Relaxed surfaces of Sc3AlO6 (R-3)

Miller indices refer to the conventional cell with roughly a = 8.7 Å, c = 10.1 Å. A slab's termination, or an adsorbate's site, needn't be the most stable one. Unless it was free, the lattice is the bulk crystal's, which may come from another functional.

A (21-34) slab (12 Al, 72 O and 36 Sc atoms), relaxed in PBEsol:
120
Lattice="6.0203 0 0 0.4047 19.2245 0 0 0 25.1735" pbc="T T F"
O 4.001 9.479 7.504
O 5.311 11.657 7.614
O 1.326 18.82 7.672
O 2.325 2.133 7.832
Sc 4.208 2.705 7.754
O 5.646 4.205 7.755
O 2.336 6.377 7.861
Sc 3.309 11.501 7.899
O 5.908 15.551 7.888
Sc 0.398 6.007 7.972
Al 5.713 9.92 8.021
O 3.376 13.476 7.955
Al 2.605 0.177 8.12
O 4.374 0.787 8.099
O 0.251 8.083 8.12
Sc 2.432 8.442 8.122
O 3.447 17.619 8.124
O 1.539 10.331 8.223
Sc 5.455 13.635 8.255
Sc 1.438 16.839 8.279
Sc 4.465 16.377 9.221
Sc 5.925 0.295 9.254
O 3.725 3.78 9.429
O 5.096 6.034 9.54
O 1 13.127 9.531
O 2.457 15.625 9.609
Sc 3.049 5.773 9.658
Al 2.802 13.774 9.738
O 6.206 17.511 9.737
O 1.997 0.528 9.83
Sc 2.034 2.623 9.803
Al 5.511 4.188 9.764
O 5.979 2.395 9.918
O 3.138 7.921 9.901
O 5.519 9.965 9.853
O 3.204 11.805 9.93
O 1.276 4.746 9.979
O 4.634 14.292 10.041
Sc 5.286 7.973 10.19
Sc 1.204 11.154 10.232
O 4.049 17.223 11.168
O 4.954 0.239 11.252
Sc 4.196 10.705 11.309
Sc 6.14 13.893 11.343
O 0.792 7.477 11.422
Sc 3.296 19.171 11.52
O 2.945 2.168 11.64
O 5.324 4.264 11.641
O 2.204 9.946 11.579
O 2.272 13.963 11.61
Al 5.837 17.643 11.589
Al 2.601 8.075 11.734
O 5.954 11.822 11.708
Sc 2.389 16.095 11.703
O 2.991 6.145 11.78
Sc 5.066 2.172 11.873
O 4.43 8.642 11.997
O 6.321 15.849 11.964
O 1.624 18.059 12.044
Sc 0.991 5.448 12.07
Sc 4.018 4.95 13.104
O 3.789 11.563 13.129
O 0.579 1.756 13.177
O 5.113 13.774 13.209
Sc 5.963 8.226 13.301
Al 2.407 2.323 13.439
O 2.018 4.253 13.394
O 5.704 6.134 13.533
O 2.064 8.23 13.534
Sc 3.024 13.527 13.47
O 5.48 17.801 13.465
O 2.804 0.453 13.594
Al 5.596 11.98 13.584
O 3.141 15.66 13.563
Sc 2.118 10.452 13.653
O 4.217 2.921 13.751
Sc 5.293 15.73 13.831
O 6.075 10.159 13.922
Sc 1.217 18.917 13.865
O 1.365 12.4 14.006
Sc 4.21 18.468 14.941
Sc 5.743 2.425 14.983
O 0.779 15.331 15.133
O 3.732 5.652 15.195
O 2.209 17.817 15.243
O 5.51 0.433 15.321
O 1.87 2.477 15.272
O 5.05 8.003 15.255
O 3.011 9.87 15.344
Al 5.517 6.21 15.41
Sc 2.975 7.775 15.371
O 5.228 12.111 15.436
Al 2.611 15.848 15.436
Sc 1.959 4.625 15.515
O 5.932 4.364 15.633
O 2.956 13.998 15.565
O 4.414 16.496 15.643
O 1.284 6.618 15.745
Sc 5.104 10.103 15.919
Sc 0.948 13.246 15.953
Sc 3.975 12.783 16.894
Sc 5.978 15.988 16.918
O 3.47 0.067 16.95
O 1.967 12.003 17.049
Sc 2.577 1.956 17.051
O 4.758 2.315 17.054
O 0.634 9.611 17.074
Al 2.404 10.221 17.054
Al 5.316 0.478 17.152
Sc 4.61 4.391 17.201
O 2.037 16.146 17.218
O 2.673 4.021 17.312
O 2.684 8.265 17.342
O 5.525 14.072 17.285
Sc 2.104 18.122 17.274
O 5.383 6.193 17.418
Sc 0.8 7.693 17.42
O 4.087 10.802 17.502
O 6.122 17.965 17.56
O 1.008 0.919 17.67

A (21-31) slab (8 Al, 48 O and 24 Sc atoms), relaxed in PBEsol with the first 32 atoms held:
80
Lattice="6.0203 0 0 -0.607 13.2656 0 0 0 25.6749" pbc="T T F"
Sc 3.059 4.789 10.914
Sc 1.01 7.229 10.916
Al 2.808 1.127 11.071
Sc 3.999 8.291 11.226
Sc 1.949 10.732 11.228
Sc 4.897 12.862 11.383
O -0.123 10.984 11.464
O 2.745 12.59 11.498
O 0.99 0.935 11.694
O 2.011 8.681 11.94
O 1.4 5.451 11.965
O 5.286 6.921 12.1
Al 5.616 5.078 12.435
O -0.075 3.236 12.77
O 3.2 1.476 12.93
O 3.811 4.706 12.905
O 4.221 9.221 13.176
O 1.859 10.833 13.371
O 4.726 12.439 13.405
Sc -0.293 10.561 13.487
Sc 1.212 1.866 13.644
Sc 2.655 12.691 13.642
Al 2.403 9.03 13.799
Sc 4.201 2.928 13.954
Sc 2.152 5.368 13.956
Sc 5.099 7.499 14.11
O 0.08 5.621 14.192
O 2.947 7.227 14.226
O 0.585 8.838 14.421
O 1.602 0.088 14.692
O 2.214 3.317 14.667
O 5.489 1.558 14.827
O 3.745 1.952 7.481
O 2.671 12.01 7.531
O 4.489 6.725 7.814
O 2.077 8.253 7.809
O 4.973 9.822 7.908
Sc -0.051 8.043 8.076
Sc 2.978 10.057 8.163
Sc 0.902 12.402 8.321
Sc 4.175 0.396 8.475
Sc 2.382 2.882 8.524
Al 2.763 6.624 8.47
O 0.393 3.226 8.655
O 3.179 4.743 8.709
Sc 5.349 4.943 8.68
O 0.886 6.28 8.897
O 5.102 12.311 9.241
O 2.282 0.658 9.275
O 1.197 10.702 9.252
Al 5.4 10.416 9.684
O -0.276 8.567 10.03
O 3.616 10.064 10.135
O 3.01 6.84 10.263
O 4.606 1.321 10.39
O 2.305 2.912 10.6
O 5.137 4.554 10.64
Sc 0.118 2.657 10.718
Al 5.214 12.984 15.216
O -0.462 11.152 15.49
O 2.834 9.439 15.587
O 3.421 12.632 15.593
O 4.368 3.833 15.978
O 2.097 5.43 16.137
O 4.825 7.164 16.095
Sc 2.812 7.313 16.282
Al 2.53 3.507 16.444
Sc -0.086 5.142 16.502
Sc 0.901 9.933 16.479
Sc 2.33 0.045 16.691
Sc 3.829 10.759 16.657
Sc 5.319 2.065 16.817
O 0.305 0.304 16.932
O 3.208 1.848 17.057
O 0.813 3.348 17.059
O 1.344 8.129 17.338
O 2 11.368 17.349
Al -0.348 7.71 17.63
O 5.094 9.418 17.572
O 5.619 6.069 18.183

A (11-23) slab (8 Al, 48 O and 24 Sc atoms), relaxed in PBEsol with the first 32 atoms held:
80
Lattice="6.0203 0 0 0.2023 13.64 0 0 0 25.3011" pbc="T T F"
O 3.2 5.108 10.669
O 5.489 3.212 10.79
O 5.333 12.823 11.029
O 3.15 1.093 11.14
Sc 1.212 4.402 11.073
O 4.014 10.601 11.245
Sc 3.262 12.593 11.286
Sc 5.301 1.214 11.41
Al 5.818 11.078 11.608
Sc 0.112 7.302 11.806
Sc 2.354 9.564 11.929
O 1.602 11.556 11.971
Sc 4.201 4.114 12.142
O 2.264 7.423 12.075
O 0.282 9.333 12.186
O 5.945 5.304 12.425
O 2.214 3.409 12.546
O 0.787 0.932 12.755
Al 2.605 1.558 12.934
O 4.424 2.184 13.113
O 3.2 13.347 13.322
O 5.489 11.452 13.443
O 5.131 7.423 13.681
Sc 1.212 12.641 13.726
O 3.15 9.332 13.793
O 3.811 5.2 13.897
Sc 3.059 7.192 13.939
Sc 5.301 9.454 14.062
Al 5.616 5.678 14.26
Sc 5.93 1.902 14.458
Sc 2.152 4.163 14.582
O 1.4 6.155 14.623
O 1.208 11.81 7.557
O 3.322 10.436 8.144
Al 2.885 12.131 8.11
O 4.245 13.226 8.108
O 5.838 8.501 8.208
O 5.326 4.62 8.378
O 3.361 6.468 8.522
Sc 1.3 9.832 8.455
O 3.985 2.499 8.618
Sc 3.293 4.452 8.694
Sc 5.412 6.624 8.788
Sc 6.05 12.791 8.918
Al 5.731 2.932 8.996
O 1.567 3.358 9.222
O 0.267 1.179 9.345
Sc 2.492 1.331 9.256
Sc 4.409 9.458 9.449
O 2.212 12.907 9.617
O 6.083 10.727 9.75
O 2.365 8.803 9.933
O 0.964 6.3 10.147
Al 2.765 6.98 10.229
O 4.601 7.55 10.506
O 2.033 1.984 14.709
Sc 4.223 12.334 14.77
O 6.044 3.916 14.881
O 5.909 13.585 15.037
O 2.227 11.716 15.208
O 0.814 9.211 15.4
Al 2.628 9.825 15.571
O 4.446 10.464 15.756
O 3.025 8.01 15.9
O 5.277 5.972 16.319
O 2.991 3.728 16.396
Sc 2.806 1.633 16.499
Sc 4.887 3.986 16.528
O 5.01 1.975 16.587
Sc 1.092 7.251 16.579
O 3.911 13.397 16.693
Al 5.561 0.17 16.849
Sc 6.052 10.143 17.057
Sc 2.177 12.273 17.188
O 1.263 0.698 17.278
O 2.108 10.302 17.345
Sc 4.018 7.231 17.363
O 6.189 12.166 17.493
O 5.667 8.319 17.745
O 2.299 6.528 17.895

A (11-20) slab (12 Al, 72 O and 36 Sc atoms), relaxed in PBEsol with the first 46 atoms held:
120
Lattice="8.3697 0 0 0.5821 12.0265 0 0 0 27.8837" pbc="T T F"
Sc 5.122 3.423 11.637
Sc 5.413 9.436 11.637
O 5.537 5.477 11.778
O 5.828 11.49 11.778
O 1.062 2.57 11.937
O 1.353 8.583 11.937
Sc 2.718 1.487 12.431
Sc 3.009 7.5 12.431
Sc 1.758 4.526 12.485
Sc 2.049 10.54 12.485
O 3.414 3.443 12.979
O 3.705 9.456 12.979
O 7.309 0.536 13.138
O 7.6 6.55 13.138
Sc 7.724 2.591 13.279
Sc 8.015 8.604 13.279
O 5.92 3.475 13.63
O 6.211 9.488 13.63
O 1.646 0.25 13.704
O 1.937 6.263 13.704
Sc 5.805 5.634 13.828
Sc 6.096 11.648 13.828
O 4.221 1.192 13.971
O 4.512 7.205 13.971
O 0.403 4.201 14.056
O 0.694 10.215 14.056
Al 0 0 14.622
Al 4.33 3.007 14.622
Al 0.291 6.013 14.622
Al 4.621 9.02 14.622
O 8.258 1.812 15.188
O 8.549 7.825 15.188
O 4.44 4.822 15.273
O 4.731 10.835 15.273
Sc 2.856 0.379 15.416
Sc 3.147 6.392 15.416
O 7.014 5.763 15.54
O 7.305 11.777 15.54
O 2.741 2.539 15.614
O 3.032 8.552 15.614
Sc 0.937 3.423 15.965
Sc 1.228 9.436 15.965
O 1.352 5.477 16.106
O 1.643 11.49 16.106
O 5.247 2.57 16.265
O 5.538 8.583 16.265
O 7.178 11.958 7.015
O 5.029 2.696 7.704
O 5.462 8.755 7.687
Sc 6.708 1.472 8.119
Sc 6.268 10.677 8.154
Sc 5.829 4.366 8.343
Sc 7.026 7.829 8.409
O 7.443 3.478 8.716
O 3.012 0.519 8.833
O 3.342 6.563 8.816
O 7.754 9.568 8.85
Sc 3.436 2.489 8.995
Sc 3.796 8.593 8.986
O 1.756 3.552 9.252
O 6.098 6.265 9.294
O 2.072 9.557 9.285
O 5.753 0.328 9.443
O 8.384 1.161 9.548
Sc 1.701 5.603 9.533
O 8.711 7.185 9.538
Sc 1.949 11.622 9.525
O 4.513 4.213 9.802
O 4.842 10.235 9.766
Al 0.165 3.005 10.188
Al 4.442 6.042 10.278
Al 0.515 9.054 10.257
Al 4.718 12.018 10.304
O 4.37 7.829 10.846
O 4.039 1.819 10.868
O 0.275 4.829 10.949
O 0.566 10.847 10.99
Sc 7.049 0.391 11.085
Sc 7.35 6.358 11.103
O 2.817 5.783 11.226
O 3.088 11.789 11.235
O 6.932 2.53 11.284
O 7.214 8.486 11.257
Sc 6.892 1.522 16.704
Sc 5.895 4.575 16.79
Sc 7.22 7.473 16.768
Sc 6.212 10.531 16.761
O 7.545 3.44 17.209
O 7.863 9.487 17.254
O 3.499 6.577 17.461
Sc 3.833 8.564 17.648
O 3.063 0.493 17.661
Sc 3.502 2.616 17.7
O 5.943 0.246 17.993
O 1.678 3.407 18
O 6.157 6.273 18.03
O 2.01 9.503 17.983
Sc 1.833 11.635 18.096
O 0.073 1.234 18.297
O 0.372 7.294 18.329
O 4.666 4.168 18.362
Sc 1.677 5.608 18.371
O 4.882 10.309 18.374
Al 8.364 3.124 18.811
Al 8.718 9.113 18.844
Al 4.406 0.116 18.941
Al 4.443 6.098 19.135
O 4.199 1.837 19.511
O 8.422 4.806 19.464
O 4.573 7.937 19.496
O 8.892 10.862 19.524
Sc 7.06 0.381 19.706
Sc 7.287 6.377 19.695
O 2.888 5.626 19.816
O 7.061 2.465 19.995
O 7.402 8.562 20.034
Sc 5.334 3.459 20.089
Sc 5.681 9.447 20.069
O 5.67 5.407 20.438
O 5.917 11.477 20.403

A (21-31) slab (16 Al, 96 O and 48 Sc atoms), relaxed in PBEsol:
160
Lattice="12.0405 0 0 -0.607 13.2656 0 0 0 25.8096" pbc="T T F"
O 5.801 10.927 7.528
O -0.321 11.278 7.73
Al 11.201 12.892 7.691
O 3.335 12.769 7.832
O 2.821 9.485 7.947
O 9.518 12.837 7.855
O 8.893 9.402 7.999
O 4.699 4.216 8.328
O 10.714 4.22 8.345
O 2.269 5.729 8.331
O 8.28 5.682 8.297
O 0.653 0.913 8.396
O 11.155 7.24 8.45
O 5.125 7.264 8.438
Sc 4.115 11.045 8.425
Sc 0.181 5.566 8.61
Sc 6.167 5.551 8.595
Sc 6.987 9.988 8.647
Sc 9.136 7.5 8.696
Sc 3.125 7.595 8.663
Sc 1.06 10.063 8.735
Sc 2.687 0.285 8.928
Sc 9.895 10.84 8.865
Sc 8.57 0.292 9.012
Al 2.98 4.125 8.992
Al 8.967 4.104 8.998
O 6.65 0.765 9.137
Sc 11.561 2.559 9.128
O 3.392 2.228 9.219
O 9.396 2.208 9.191
Sc 5.543 2.462 9.156
O 1.098 3.763 9.452
O 7.115 3.761 9.465
O 8.006 11.472 9.642
O 7.402 8.135 9.739
O 1.379 8.217 9.737
O 1.8 11.537 9.746
O 5.251 9.717 9.829
O 11.262 9.668 9.837
Al 5.602 7.896 10.166
Al 11.628 7.866 10.178
O -0.054 6.021 10.587
O 5.951 6.02 10.571
O 3.796 7.512 10.659
O 9.823 7.474 10.682
O 3.225 4.324 10.799
O 9.268 4.317 10.804
O 10.276 12.032 10.805
O 4.176 12.121 10.872
Sc 6.296 0.129 11.109
O 2.372 0.435 11.061
O 8.551 0.382 11.062
O 11.4 1.984 11.066
O 5.327 2.066 11.118
Sc 0.31 0.057 11.283
Sc 9.284 2.245 11.373
Sc 3.235 2.251 11.364
Sc 7.255 4.696 11.436
Sc 1.232 4.702 11.473
Al 2.4 11.835 11.48
Al 8.438 11.819 11.474
Sc 4.222 5.809 11.745
Sc 2.125 8.187 11.706
Sc 8.138 8.178 11.691
Sc 5.042 10.348 11.747
Sc 10.257 5.793 11.829
Sc 11.11 10.268 11.838
O 6.08 8.44 11.941
O 2.923 10.048 11.949
O 8.977 10.036 11.934
O 0.058 8.403 11.967
O 6.596 11.683 12.061
O 0.552 11.654 12.181
O 1.6 2.9 12.468
O 7.616 2.897 12.474
O 2.227 6.142 12.471
O 8.229 6.145 12.481
O 5.526 4.401 12.633
O 11.534 4.379 12.656
Al 5.808 2.536 12.903
Al 11.849 2.542 12.906
O 0.09 0.677 13.177
O 6.122 0.7 13.154
O 4.015 2.179 13.342
O 10.04 2.182 13.336
O 2.782 12.202 13.339
O 8.82 12.199 13.328
O 4.457 6.69 13.629
O 10.453 6.661 13.749
O 4.95 9.941 13.843
O 2.086 8.296 13.861
O 8.072 8.308 13.875
O 10.969 9.904 13.869
Sc 5.939 8.076 13.971
Sc 6.792 12.551 13.981
Sc -0.034 7.996 14.062
Sc 2.883 10.157 14.103
Sc 8.911 10.166 14.119
Sc 0.787 12.536 14.065
Sc 4.384 0.376 14.337
Al 2.609 6.509 14.33
Al 8.611 6.525 14.335
Sc 10.401 0.382 14.374
Sc 2.38 2.827 14.446
Sc 8.372 2.833 14.436
Sc 5.306 5.021 14.527
O 0.289 3.012 14.692
O 6.256 3.095 14.743
O 3.243 4.643 14.749
O 9.105 4.697 14.747
Sc 11.36 4.949 14.701
O 0.833 6.223 14.938
O 2.39 0.755 15.011
O 8.388 0.762 15.006
O 6.773 6.312 15.005
O 7.226 10.87 15.127
O 1.213 10.832 15.15
O 5.062 12.324 15.222
O 11.098 12.325 15.239
Al 11.448 10.448 15.644
Al 5.421 10.478 15.632
O -0.242 8.627 15.981
O 5.787 8.676 15.973
O 3.209 6.807 16.064
O 3.63 10.128 16.073
O 9.647 10.21 16.07
O 9.043 6.872 16.167
O 10.541 1.317 16.345
O 4.517 1.316 16.357
O 2.223 2.85 16.591
O 8.26 2.87 16.618
Sc 6.095 2.52 16.682
Sc 0.072 2.617 16.653
O 11.006 4.313 16.672
Al 2.636 0.953 16.818
Al 8.689 0.974 16.812
Sc 9.086 4.786 16.798
Sc 2.928 4.794 16.882
Sc 7.154 7.504 16.945
Sc 3.949 8.281 17.075
Sc 1.884 10.749 17.146
Sc 7.913 10.844 17.114
Sc 10.062 8.356 17.163
Sc 4.827 12.778 17.2
Sc 10.883 12.793 17.214
O 4.963 4.165 17.414
Sc 0.894 7.299 17.385
O -0.117 11.08 17.371
O 5.894 11.104 17.36
O 0.916 0.862 17.482
O 6.942 0.858 17.464
O 2.739 12.615 17.478
O 8.769 12.662 17.512
O 8.156 8.943 17.81
O 2.188 8.859 17.863
O 7.531 5.507 17.954
O 1.674 5.575 17.978
Al 5.848 5.453 18.119
O 5.33 7.067 18.08
O 11.248 7.417 18.282
